Relaxed structures from a DFT study of Si on Ga's site at the As core of the 30° Shockley partial in GaAs (F-43m)

They can include metastable forms and reference structures, such as a clean host or a free molecule. Learned potentials proposed many of the starting structures, and made any amorphous part.

The defect in the dipole's cell (As288Ga287Si, charge +1), relaxed in r2SCAN:
576
Lattice="21.4436 -19.6645 0.9696 20.3312 19.6645 -0.8532 0 0 16.0337" pbc="T T T"
As 12.496 9.407 -0.36
Ga 28.749 10.205 -0.29
As 17.196 6.13 -0.184
As 24.159 6.129 -0.153
Ga 19.518 6.94 -0.152
Ga 26.466 6.941 -0.207
As 19.491 9.394 -0.164
As 26.439 9.404 -0.211
Ga 14.831 10.216 -0.233
Ga 21.807 10.207 -0.159
As 14.857 12.676 -0.206
Ga 24.116 13.481 -0.151
As 21.918 2.854 -0.072
Ga 17.262 3.679 -0.118
Ga 24.224 3.673 -0.099
As 21.81 12.661 -0.123
Ga 17.189 13.489 -0.132
As 24.131 15.933 -0.075
Ga 22.031 0.401 0.045
As 17.251 15.944 -0.046
Ga 19.58 16.78 -0.019
As 12.965 -0.468 0.143
Ga 15.217 0.408 0.053
Ga 26.863 -2.861 0.236
Ga 13.015 -2.928 0.285
As 29.295 -6.938 0.401
As 31.643 -3.587 0.395
Si 10.723 -6.271 0.476
Ga 31.624 -6.068 0.495
As 10.745 -3.926 0.48
As 8.448 -6.989 0.589
Ga 6.087 -2.894 0.722
Ga 33.999 -2.808 0.861
As 6.14 -0.426 0.861
Ga 3.899 0.447 0.968
As 41.223 -0.422 1.1
Ga 38.933 0.413 1.161
As 4.22 2.886 1.204
As 34.163 -0.365 1.279
Ga 6.583 3.682 1.266
As 6.638 6.139 1.369
Ga 34.489 3.744 1.507
As 34.527 6.189 1.538
Ga 8.982 6.929 1.557
Ga 11.329 10.254 1.617
As 11.428 2.803 1.683
As 32.19 2.993 1.675
As 13.69 6.128 1.721
Ga 29.907 6.979 1.671
As 29.887 9.425 1.7
As 9.594 -0.644 1.764
Ga 13.745 3.673 1.798
Ga 27.679 3.672 1.848
As 27.62 6.131 1.79
Ga 16.019 6.945 1.805
As 16.003 9.401 1.784
As 22.966 9.39 1.84
Ga 18.328 10.214 1.838
Ga 25.274 10.2 1.804
As 25.279 12.652 1.824
As 18.436 2.859 1.91
As 25.382 2.853 1.909
Ga 20.75 3.672 1.919
As 20.683 6.124 1.861
Ga 22.996 6.936 1.852
As 18.343 12.67 1.874
Ga 20.661 13.489 1.892
As 23.221 -0.421 2.047
As 30.043 -0.411 1.954
Ga 25.522 0.4 2.008
As 20.708 15.944 1.977
Ga 23.02 16.779 1.96
As 16.281 -0.411 2.115
Ga 11.771 0.393 2.079
Ga 18.582 0.412 2.069
As 18.729 -16.788 2.209
Ga 21.04 -15.956 2.176
As 21.045 -3.685 2.19
Ga 16.421 -2.859 2.216
Ga 23.359 -2.871 2.191
As 21.105 -13.501 2.252
Ga 16.499 -12.672 2.312
Ga 23.425 -12.684 2.261
As 16.504 -10.22 2.337
As 23.449 -10.227 2.289
Ga 18.814 -9.405 2.29
Ga 25.775 -9.415 2.332
As 18.789 -6.953 2.275
As 25.767 -6.959 2.306
Ga 14.168 -6.14 2.33
Ga 21.104 -6.137 2.257
As 14.121 -3.695 2.313
As 28.053 -3.681 2.284
Ga 30.374 -2.824 2.321
Ga 11.863 -9.459 2.443
As 11.834 -6.979 2.446
Ga 28.094 -6.137 2.378
Ga 9.537 -3.02 2.437
Ga 32.17 0.652 2.376
As 30.45 -10.26 2.484
As 32.794 -6.935 2.535
Ga 7.244 -6.184 2.637
As 7.235 -3.749 2.676
Ga 35.136 -6.15 2.757
As 35.191 -3.692 2.843
Ga 7.494 0.406 2.75
Ga 37.545 -2.889 2.937
As 2.832 -0.422 2.976
Ga 0.546 0.423 3.037
As 37.79 -0.435 3.147
Ga 35.506 0.366 3.245
As 7.8 2.82 3.258
As 35.616 2.857 3.461
Ga 10.172 3.586 3.609
As 10.165 6.07 3.594
Ga 33.373 6.998 3.554
As 12.496 9.405 3.649
Ga 31.083 3.843 3.689
As 31.049 6.26 3.68
Ga 12.494 6.931 3.699
Ga 28.73 10.214 3.726
As 14.93 2.857 3.846
As 28.841 2.859 3.84
As 17.193 6.127 3.826
Ga 26.463 6.941 3.8
As 19.493 9.395 3.843
As 26.429 9.395 3.798
Ga 14.829 10.221 3.776
Ga 21.81 10.21 3.849
As 14.849 12.683 3.805
As 21.918 2.852 3.933
Ga 17.258 3.674 3.895
Ga 24.221 3.667 3.908
As 24.159 6.122 3.853
Ga 19.515 6.94 3.858
As 21.825 12.667 3.88
Ga 17.181 13.49 3.881
Ga 24.138 13.489 3.854
As 24.176 15.947 3.931
Ga 22.064 0.402 4.042
Ga 28.914 0.376 3.979
As 17.233 15.945 3.974
Ga 19.559 16.777 3.996
As 19.768 -0.417 4.064
As 26.628 -0.424 4.056
Ga 15.063 0.416 4.09
As 22.183 -16.781 4.174
Ga 17.577 -15.963 4.231
Ga 24.511 -15.951 4.184
As 17.577 -3.687 4.218
As 24.531 -3.693 4.219
Ga 19.883 -2.867 4.184
As 12.736 -0.43 4.202
As 17.638 -13.503 4.3
As 24.583 -13.497 4.269
Ga 19.948 -12.683 4.264
Ga 26.916 -12.686 4.331
As 19.964 -10.226 4.293
Ga 15.348 -9.411 4.347
Ga 22.282 -9.41 4.29
As 15.307 -6.962 4.332
As 22.264 -6.956 4.271
Ga 17.621 -6.138 4.272
Ga 24.586 -6.146 4.295
Ga 12.946 -2.873 4.308
Ga 26.85 -2.868 4.253
As 13.041 -10.22 4.429
As 26.951 -10.225 4.351
As 29.299 -6.935 4.409
As 31.66 -3.585 4.399
Ga 29.285 -9.408 4.46
Ga 10.646 -6.123 4.496
Ga 31.63 -6.068 4.501
As 10.641 -3.654 4.512
As 8.379 -7 4.614
Ga 6.156 -2.894 4.736
As 6.413 -0.436 4.822
Ga 34.04 -2.845 4.854
Ga 4.085 0.421 4.939
Ga 32.256 0.648 4.86
As 41.151 -0.423 5.13
Ga 38.863 0.417 5.204
As 4.248 2.875 5.202
As 34.379 -0.431 5.275
Ga 6.597 3.676 5.259
As 6.648 6.136 5.364
Ga 34.507 3.759 5.482
As 34.528 6.204 5.54
As 32.228 2.975 5.637
Ga 8.988 6.93 5.558
Ga 11.33 10.256 5.625
As 11.388 2.789 5.715
As 13.68 6.116 5.735
Ga 29.899 6.998 5.71
As 29.887 9.438 5.716
Ga 13.727 3.654 5.817
Ga 27.67 3.677 5.827
As 27.615 6.134 5.798
Ga 16.013 6.938 5.814
As 16 9.396 5.79
As 22.96 9.385 5.849
Ga 18.328 10.209 5.844
Ga 25.266 10.194 5.815
As 30.243 -0.353 5.947
As 18.441 2.859 5.916
As 25.375 2.852 5.919
Ga 20.753 3.671 5.927
As 20.683 6.123 5.868
Ga 22.994 6.932 5.857
As 25.255 12.645 5.85
As 18.347 12.665 5.877
Ga 20.667 13.488 5.894
Ga 18.599 0.411 6.041
Ga 25.483 0.398 6.047
As 20.715 15.944 5.975
Ga 23.027 16.784 5.954
As 16.306 -0.417 6.061
As 23.193 -0.425 6.075
As 18.714 -16.784 6.222
Ga 21.03 -15.953 6.188
As 21.039 -3.687 6.204
Ga 16.415 -2.867 6.211
Ga 23.352 -2.874 6.203
As 21.099 -13.498 6.262
Ga 16.501 -12.664 6.317
Ga 23.419 -12.675 6.271
As 16.498 -10.213 6.347
As 23.448 -10.22 6.298
Ga 18.808 -9.402 6.301
Ga 25.777 -9.408 6.343
As 18.775 -6.95 6.283
As 25.774 -6.949 6.315
Ga 14.159 -6.155 6.347
Ga 21.093 -6.139 6.266
As 14.122 -3.704 6.287
As 28.076 -3.661 6.288
Ga 30.402 -2.786 6.319
Ga 11.627 0.392 6.275
Ga 11.87 -9.444 6.442
As 11.864 -7.001 6.428
Ga 28.104 -6.123 6.384
As 30.452 -10.26 6.489
As 32.792 -6.933 6.546
Ga 7.218 -6.21 6.643
Ga 9.515 -3 6.637
As 7.222 -3.772 6.72
Ga 35.132 -6.147 6.777
As 35.175 -3.688 6.879
As 2.869 -0.415 6.915
Ga 37.525 -2.876 6.958
Ga 0.578 0.423 6.993
Ga 7.348 0.441 6.951
As 37.704 -0.415 7.203
As 9.516 -0.608 7.257
Ga 35.408 0.449 7.334
As 7.758 2.857 7.288
As 35.596 2.91 7.48
Ga 10.149 3.608 7.631
As 10.156 6.085 7.606
Ga 33.367 6.996 7.568
Ga 31.084 3.724 7.674
As 31.068 6.178 7.677
Ga 12.491 6.937 7.709
As 12.497 9.409 7.657
Ga 28.717 10.219 7.729
As 28.813 2.881 7.838
As 17.198 6.134 7.833
Ga 26.455 6.931 7.81
As 26.424 9.384 7.806
Ga 14.833 10.217 7.784
As 14.86 12.677 7.811
Ga 29 0.436 7.912
As 21.914 2.85 7.945
As 14.951 2.856 7.853
Ga 17.265 3.685 7.899
Ga 24.219 3.666 7.918
As 24.15 6.119 7.864
Ga 19.518 6.942 7.865
As 19.49 9.395 7.853
Ga 21.805 10.207 7.858
As 21.805 12.661 7.894
Ga 17.192 13.489 7.885
Ga 24.11 13.48 7.867
As 24.134 15.933 7.942
As 26.7 -0.413 8.032
As 17.251 15.945 7.97
Ga 19.58 16.779 7.998
As 19.725 -0.415 8.082
Ga 15.219 0.42 8.07
Ga 22.028 0.398 8.062
As 22.191 -16.782 8.172
Ga 17.576 -15.955 8.247
Ga 24.519 -15.953 8.182
As 17.562 -3.683 8.228
As 24.541 -3.686 8.225
Ga 19.868 -2.865 8.194
As 12.972 -0.451 8.159
As 17.634 -13.497 8.31
As 24.587 -13.499 8.268
Ga 19.946 -12.679 8.275
Ga 26.922 -12.695 8.332
As 19.963 -10.223 8.301
Ga 22.282 -9.408 8.299
As 22.264 -6.953 8.278
Ga 17.616 -6.136 8.29
Ga 24.588 -6.141 8.301
Ga 12.989 -2.909 8.304
Ga 26.862 -2.861 8.253
As 13.024 -10.215 8.448
As 26.952 -10.231 8.356
Ga 15.334 -9.409 8.361
As 15.307 -6.957 8.353
As 29.295 -6.938 8.418
As 31.644 -3.586 8.411
Ga 29.285 -9.411 8.467
Ga 10.723 -6.299 8.49
Ga 31.625 -6.068 8.511
As 10.76 -3.892 8.495
As 8.391 -7.011 8.612
Ga 6.093 -2.895 8.739
Ga 34 -2.807 8.877
As 6.138 -0.423 8.878
Ga 3.898 0.447 8.985
As 41.224 -0.422 9.117
Ga 38.933 0.413 9.177
As 4.218 2.887 9.221
As 34.163 -0.364 9.295
Ga 6.579 3.691 9.283
As 6.637 6.146 9.386
Ga 34.485 3.753 9.524
As 34.52 6.2 9.557
Ga 8.982 6.931 9.574
Ga 11.33 10.255 9.634
As 11.429 2.813 9.7
As 32.189 2.994 9.69
As 13.692 6.133 9.739
Ga 29.905 6.988 9.686
As 29.889 9.43 9.707
As 9.583 -0.615 9.782
Ga 13.746 3.679 9.815
As 27.62 6.13 9.805
Ga 16.021 6.948 9.823
As 16.004 9.404 9.802
Ga 25.268 10.199 9.817
As 18.435 2.858 9.927
As 25.382 2.852 9.926
Ga 20.748 3.671 9.936
Ga 27.679 3.672 9.865
As 20.681 6.123 9.878
Ga 22.993 6.934 9.868
As 22.961 9.387 9.858
Ga 18.329 10.215 9.855
As 18.345 12.671 9.893
As 25.261 12.651 9.85
Ga 20.665 13.489 9.913
As 30.043 -0.411 9.97
Ga 25.521 0.399 10.025
As 20.708 15.944 9.995
Ga 23.021 16.777 9.975
As 16.281 -0.412 10.129
As 23.22 -0.422 10.064
Ga 11.767 0.403 10.09
Ga 18.58 0.411 10.086
As 18.728 -16.787 10.224
Ga 21.04 -15.956 10.192
As 21.043 -3.686 10.206
Ga 16.414 -2.862 10.232
Ga 23.357 -2.872 10.208
As 21.104 -13.5 10.267
Ga 16.494 -12.667 10.33
Ga 23.425 -12.683 10.277
As 23.448 -10.227 10.305
Ga 18.808 -9.403 10.309
Ga 25.774 -9.415 10.349
As 18.779 -6.951 10.294
As 25.766 -6.959 10.321
Ga 21.096 -6.138 10.275
As 14.119 -3.701 10.32
As 28.052 -3.681 10.301
Ga 30.374 -2.824 10.337
As 16.496 -10.215 10.354
Ga 14.153 -6.152 10.369
Ga 28.093 -6.137 10.394
Ga 9.549 -3.002 10.418
Ga 32.17 0.652 10.393
As 30.451 -10.258 10.501
Ga 11.869 -9.44 10.485
As 11.86 -6.996 10.526
As 32.795 -6.934 10.552
Ga 7.225 -6.197 10.621
As 7.248 -3.755 10.685
Ga 35.138 -6.149 10.773
Ga 7.492 0.42 10.763
As 35.191 -3.691 10.859
Ga 37.546 -2.889 10.954
As 2.832 -0.423 10.994
Ga 0.546 0.423 11.054
As 37.79 -0.435 11.163
Ga 35.506 0.366 11.26
As 7.796 2.83 11.275
As 35.616 2.857 11.475
Ga 10.169 3.588 11.625
As 10.165 6.072 11.612
Ga 33.372 6.998 11.585
Ga 31.083 3.841 11.705
As 31.049 6.258 11.694
Ga 12.494 6.932 11.717
As 12.496 9.406 11.667
Ga 28.729 10.213 11.725
As 17.193 6.127 11.843
Ga 26.463 6.941 11.814
As 26.429 9.394 11.811
Ga 14.829 10.221 11.794
As 14.849 12.683 11.823
As 14.93 2.857 11.863
As 28.841 2.858 11.857
Ga 17.258 3.674 11.912
Ga 24.221 3.667 11.924
As 24.159 6.122 11.87
Ga 19.515 6.94 11.875
As 19.493 9.395 11.861
Ga 21.81 10.211 11.867
As 21.827 12.668 11.905
Ga 17.181 13.49 11.899
Ga 24.141 13.489 11.878
As 24.178 15.948 11.947
Ga 28.914 0.376 11.996
As 21.918 2.852 11.95
As 17.233 15.945 11.991
Ga 19.559 16.777 12.012
As 19.768 -0.417 12.08
As 26.628 -0.424 12.073
Ga 15.064 0.415 12.102
Ga 22.064 0.402 12.059
As 22.183 -16.781 12.19
Ga 17.577 -15.964 12.247
Ga 24.51 -15.95 12.201
As 17.579 -3.688 12.232
As 24.532 -3.693 12.236
Ga 19.883 -2.868 12.201
As 12.737 -0.431 12.212
As 17.638 -13.504 12.314
As 24.583 -13.496 12.285
Ga 19.949 -12.683 12.28
Ga 26.916 -12.685 12.35
As 19.964 -10.226 12.307
Ga 22.282 -9.411 12.306
As 22.264 -6.956 12.286
Ga 17.623 -6.139 12.303
Ga 24.587 -6.146 12.311
Ga 12.946 -2.874 12.307
Ga 26.85 -2.869 12.27
As 26.951 -10.224 12.368
Ga 15.347 -9.411 12.372
As 15.308 -6.962 12.367
As 29.299 -6.935 12.425
As 31.66 -3.585 12.416
As 13.04 -10.22 12.466
Ga 29.285 -9.407 12.477
Ga 10.646 -6.124 12.504
Ga 31.63 -6.067 12.517
As 10.64 -3.654 12.51
As 8.378 -7 12.608
Ga 6.159 -2.895 12.73
As 6.416 -0.437 12.833
Ga 34.04 -2.846 12.87
Ga 32.256 0.646 12.876
Ga 4.087 0.42 12.956
As 41.152 -0.423 13.147
Ga 38.863 0.416 13.22
As 4.248 2.875 13.219
As 34.38 -0.432 13.291
Ga 6.597 3.675 13.278
As 6.648 6.136 13.383
Ga 34.51 3.749 13.5
As 34.535 6.192 13.559
Ga 8.987 6.93 13.575
Ga 11.329 10.256 13.642
As 11.386 2.781 13.732
As 32.228 2.973 13.654
Ga 29.901 6.986 13.724
As 29.884 9.429 13.721
Ga 13.725 3.649 13.833
Ga 27.67 3.676 13.844
As 13.678 6.112 13.752
As 27.615 6.135 13.813
Ga 16.011 6.936 13.831
As 16 9.394 13.807
Ga 25.272 10.195 13.827
As 18.441 2.858 13.933
As 25.375 2.853 13.935
Ga 20.753 3.672 13.944
As 20.685 6.124 13.885
Ga 22.997 6.934 13.874
As 22.965 9.388 13.867
Ga 18.327 10.208 13.862
As 25.276 12.645 13.876
As 18.346 12.665 13.896
Ga 20.665 13.488 13.913
As 30.244 -0.354 13.964
As 20.716 15.944 13.992
Ga 23.028 16.785 13.968
As 16.306 -0.418 14.076
As 23.194 -0.424 14.091
Ga 18.6 0.411 14.058
Ga 25.484 0.399 14.064
As 18.715 -16.785 14.238
Ga 21.03 -15.954 14.204
As 21.041 -3.687 14.221
Ga 16.425 -2.866 14.225
Ga 23.354 -2.873 14.22
As 21.1 -13.499 14.278
Ga 16.505 -12.67 14.335
Ga 23.42 -12.676 14.288
As 23.45 -10.221 14.314
Ga 18.816 -9.405 14.319
As 18.788 -6.953 14.302
As 25.775 -6.949 14.331
Ga 21.102 -6.138 14.285
As 14.125 -3.702 14.293
As 28.076 -3.661 14.305
Ga 30.402 -2.787 14.336
Ga 11.629 0.381 14.285
As 16.506 -10.218 14.363
Ga 25.778 -9.408 14.36
Ga 14.171 -6.144 14.384
Ga 28.105 -6.123 14.401
As 30.452 -10.26 14.507
Ga 11.862 -9.46 14.483
As 11.83 -6.983 14.509
As 32.791 -6.933 14.563
Ga 7.24 -6.198 14.627
Ga 9.505 -3.021 14.618
As 7.212 -3.768 14.731
Ga 35.131 -6.147 14.794
As 35.175 -3.688 14.896
As 2.871 -0.415 14.932
Ga 37.525 -2.877 14.975
Ga 0.579 0.423 15.01
Ga 7.355 0.424 14.964
As 37.705 -0.417 15.22
As 9.525 -0.638 15.274
As 7.763 2.844 15.304
Ga 35.41 0.444 15.351
As 35.599 2.903 15.497
Ga 10.149 3.604 15.648
As 10.156 6.081 15.623
Ga 33.373 6.977 15.584
Ga 31.086 3.719 15.691
As 31.069 6.174 15.693
Ga 12.49 6.934 15.725
Ga 29.001 0.435 15.929
As 14.946 2.846 15.87
As 28.813 2.881 15.855
As 26.7 -0.412 16.049
As 19.728 -0.413 16.098
As 22.191 -16.782 16.189
Ga 24.52 -15.954 16.199
As 17.565 -3.682 16.245
As 24.542 -3.686 16.242
Ga 19.873 -2.863 16.211
Ga 17.578 -15.96 16.264
As 17.639 -13.501 16.327
As 24.587 -13.499 16.285
Ga 19.95 -12.682 16.292
As 19.969 -10.226 16.318
Ga 22.286 -9.408 16.316
As 22.271 -6.954 16.295
Ga 17.634 -6.134 16.305
Ga 24.593 -6.14 16.318
Ga 26.922 -12.696 16.351
As 26.952 -10.232 16.374
Ga 15.348 -9.419 16.377
As 15.324 -6.964 16.368
As 13.038 -10.232 16.464
Ga 29.285 -9.412 16.484
